Relaxed point defects in CsSe4Zr18S12 (Cmmm)

Each is one defect in a periodic cell, named by the atoms that it adds and removes. Nearby atoms may have rearranged, and its site needn't be the most stable one. Unless it was free, the lattice is the bulk crystal's, which may come from another functional.

One interstitial He atom (Cs2HeS24Se8Zr36), relaxed in r2SCAN with the lattice free:
71
Lattice="6.9925 0 0 6.9925 7.0326 0 -17.4812 -17.5815 29.5842" pbc="T T T"
Se 1.775 1.757 2.819
Se 5.271 1.757 2.819
Se 5.271 5.273 2.819
Se 8.768 5.273 2.819
Zr 3.523 -0.001 4.034
Zr 7.019 3.515 4.03
Zr 0.027 -0.001 4.058
Zr 3.523 3.515 4.058
S -1.718 -3.518 5.993
S 1.771 -3.518 5.993
S 1.778 -0.001 5.994
S 5.268 -0.001 5.994
Zr 0.027 -1.759 6.962
Zr 3.523 -1.76 6.962
Zr 3.523 1.758 6.962
Zr 7.019 1.756 6.962
S -5.218 -5.276 8.957
S -1.721 -5.276 8.957
S -1.721 -1.76 8.957
S 1.775 -1.76 8.957
Zr -3.47 -3.518 9.919
Zr 0.027 -3.518 9.918
Zr 0.027 -0.001 9.919
Zr 3.523 -0.001 9.918
S -5.218 -7.034 11.928
S -1.721 -7.034 11.928
S -1.722 -3.518 11.928
S 1.775 -3.518 11.928
Zr -3.47 -5.276 12.811
Zr 0.027 -5.276 12.811
Zr 0.027 -1.76 12.811
Zr 3.523 -1.759 12.811
Zr -5.218 -7.034 14.743
Zr -1.721 -7.034 14.743
Zr -1.722 -3.518 14.743
Zr 1.775 -3.518 14.743
Zr -6.966 -8.792 16.675
Zr -3.47 -8.792 16.675
Zr -3.47 -5.276 16.675
Zr 0.027 -5.276 16.675
S -5.218 -7.034 17.559
S -1.721 -7.034 17.559
S -1.722 -3.518 17.559
S 1.775 -3.518 17.559
Zr -10.462 -10.55 19.568
Zr -6.966 -10.55 19.569
Zr -6.966 -7.034 19.568
Zr -3.47 -7.034 19.569
S -8.714 -8.792 20.529
S -5.218 -8.792 20.529
S -5.218 -5.276 20.529
S -1.721 -5.276 20.529
Zr -10.462 -12.307 22.525
Zr -6.966 -12.309 22.525
Zr -6.966 -8.791 22.525
Zr -3.47 -8.793 22.525
S -8.711 -10.55 23.493
S -5.221 -10.55 23.493
S -5.214 -7.034 23.494
S -1.725 -7.034 23.494
Zr -13.958 -14.067 25.429
Zr -10.462 -10.55 25.429
Zr -10.462 -14.067 25.457
Zr -6.966 -10.55 25.453
Se -15.706 -15.825 26.668
Se -12.21 -15.825 26.668
Se -12.21 -12.308 26.668
Se -8.714 -12.308 26.668
Cs -13.958 -14.067 29.535
Cs -10.462 -10.55 29.535
He -6.966 -10.55 29.535
